Relaxed structures from a DFT study of gaseous InH2(AsH3); name: (arsine)dihydridoindium

They can include metastable forms and fragments. An ion may have rearranged or come apart. Learned potentials proposed many of the starting structures.

The neutral form of InH2(AsH3) (1 As, 5 H and 1 In atoms, doublet), relaxed in ωB97X-D3(BJ):
7
pbc="F F F"
In -1.887 0.049 0.129
H -1.886 -0.955 1.555
H -1.903 1.788 0.25
As 0.873 -0.155 -0.337
H 1.973 0.301 0.59
H 1.407 0.501 -1.582
H 1.423 -1.529 -0.605

The cation of InH2(AsH3) (1 As, 5 H and 1 In atoms, charge +1, singlet), relaxed in ωB97X-D3(BJ):
7
pbc="F F F"
In -1.335 0.868 0.673
H -1.679 0.011 2.072
H -1.625 2.132 -0.389
As 0.775 -0.494 -0.405
H 1.999 -0.575 0.451
H 1.336 -0.004 -1.7
H 0.53 -1.939 -0.701

The anion of InH2(AsH3) (1 As, 5 H and 1 In atoms, charge -1, singlet), relaxed in ωB97X-D3(BJ):
7
pbc="F F F"
In -2.259 -0.021 -0.029
H -1.81 -0.638 1.697
H -1.128 1.521 0.173
As 0.693 -0.357 -0.388
H 1.528 0.238 0.727
H 1.18 0.63 -1.43
H 1.796 -1.373 -0.751
